Relaxed structures from a DFT study of the aqueous cleavage of the Si-N bond of Si(NH2)2(OH)-NHSiH3 (a cluster model of silicon nitride) by NH2O⁻; 3 further explicit waters

They can include metastable forms and fragments. Learned potentials proposed many of the starting structures.

The reactants' complex (17 H, 4 N, 5 O and 2 Si atoms, charge -1, singlet), relaxed in B3LYP-D4 in a continuum of water:
28
pbc="F F F"
N 2.255 0.593 -1.33
Si 0.838 0.649 -0.34
N 0.225 2.217 0.145
O -0.35 -0.117 -1.105
N 1.375 -0.039 1.161
Si 2.584 -1.243 1.398
O -1.487 -1.997 0.282
N -1.969 -1.381 1.477
O -2.106 1.448 1.606
O 0.051 -1.259 -3.437
O -2.723 1.088 -1.285
H 2.147 0.633 -2.342
H 3.087 1.11 -1.05
H -0.208 2.773 -0.594
H 0.87 2.818 0.659
H -1.043 -1.252 -0.243
H 0.81 0.177 1.982
H 2.479 -1.734 2.797
H 2.428 -2.405 0.483
H 3.967 -0.73 1.199
H -2.924 -1.73 1.601
H -1.427 -1.783 2.248
H -1.277 1.774 1.167
H -2.032 0.458 1.562
H -0.815 -1.249 -3.869
H -0.103 -0.818 -2.544
H -1.828 0.64 -1.274
H -2.822 1.358 -0.354

The products' complex (17 H, 4 N, 5 O and 2 Si atoms, charge -1, singlet), relaxed in B3LYP-D4 in a continuum of water:
28
pbc="F F F"
N -0.315 -1.576 2.738
Si 0.375 -0.885 1.319
N 1.868 -1.705 1.091
O 0.586 0.698 1.239
N 0.023 -0.017 -2.546
Si -1.19 0.912 -3.358
O -0.771 -1.194 0.099
N -1.043 -2.585 -0.169
O 1.845 1.573 -0.967
O 1.584 1.997 3.297
O -1.478 2.277 0.769
H 0.235 -1.58 3.595
H -1.29 -1.378 2.954
H 2.545 -1.32 0.434
H 1.89 -2.722 1.07
H 0.54 -0.697 -3.104
H -0.256 -0.449 -1.655
H -2.357 0.135 -3.867
H -1.707 1.918 -2.397
H -0.566 1.597 -4.517
H -2.04 -2.698 0.037
H -0.972 -2.663 -1.188
H 1.423 1.278 -0.113
H 1.304 1.097 -1.639
H 1.194 1.493 2.518
H 0.857 2.545 3.624
H -1.581 2.293 -0.194
H -0.703 1.656 0.931

An intermediate (17 H, 4 N, 5 O and 2 Si atoms, charge -1, singlet), relaxed in B3LYP-D4 in a continuum of water:
28
pbc="F F F"
N -0.632 -0.756 1.422
Si -0.624 0.736 0.472
N -0.027 1.735 1.878
O -2.089 1.55 0.257
N 0.751 1.129 -0.538
Si 0.817 0.783 -2.221
O -1.068 -0.377 -1.064
N -2.366 -0.254 -1.629
O 2.327 0.615 2.742
O -0.155 -2.9 -1.141
O 1.873 -1.774 0.902
H 0.949 -1.426 1.111
H -1.275 -1.487 1.126
H 0.141 2.712 1.627
H -0.684 1.762 2.661
H -2.588 1.099 -0.468
H 1.489 1.711 -0.148
H -0.336 1.24 -3.046
H 1.156 -0.609 -2.618
H 1.975 1.596 -2.729
H -0.684 -0.65 2.434
H -2.806 -1.177 -1.574
H 1.462 1.048 2.439
H 2.359 -0.214 2.232
H 0.602 -2.857 -0.533
H -0.499 -1.964 -1.133
H -2.232 -0.063 -2.628
H 2.166 -1.209 0.17

An intermediate (17 H, 4 N, 5 O and 2 Si atoms, charge -1, singlet), relaxed in B3LYP-D4 in a continuum of water:
28
pbc="F F F"
N -1.899 0.748 1.334
Si -0.339 0.018 1.117
N -0.13 -1.698 0.832
O 0.974 1 0.83
N -0.795 0.139 -1.011
Si -1.323 1.714 -1.646
O 0.1 -0.013 2.813
N -0.716 -0.85 3.645
O 1.518 -0.677 -2.501
O 2.349 -2.192 -0.491
O 2.014 1.638 -1.631
H -2.668 0.578 0.692
H -2.258 0.816 2.283
H -0.688 -2.142 0.105
H -0.215 -2.256 1.681
H 1.286 1.22 -0.078
H -1.535 -0.55 -1.18
H -2.797 1.778 -1.519
H -0.958 1.822 -3.08
H -0.7 2.82 -0.896
H -0.052 -1.346 4.247
H -1.213 -0.213 4.276
H 0.028 -0.216 -1.555
H 1.507 -0.836 -3.455
H 2.112 -1.685 -1.323
H 1.544 -2.049 0.068
H 1.885 0.704 -2.072
H 2.966 1.729 -1.484

A reactant or product on its own (7 H, 3 N, 2 O and 1 Si atoms, singlet), relaxed in B3LYP-D4 in a continuum of water:
13
pbc="F F F"
N 1.509 0.571 1.329
O 1.022 0.87 0.002
Si -0.36 0.031 -0.441
N 0.046 -1.617 -0.415
N -1.771 0.254 0.472
O -0.714 0.737 -1.895
H 2.441 0.173 1.178
H 1.674 1.493 1.744
H -0.644 -2.34 -0.606
H 0.99 -1.933 -0.621
H -2.31 1.114 0.412
H -1.888 -0.201 1.373
H 0.007 0.848 -2.532
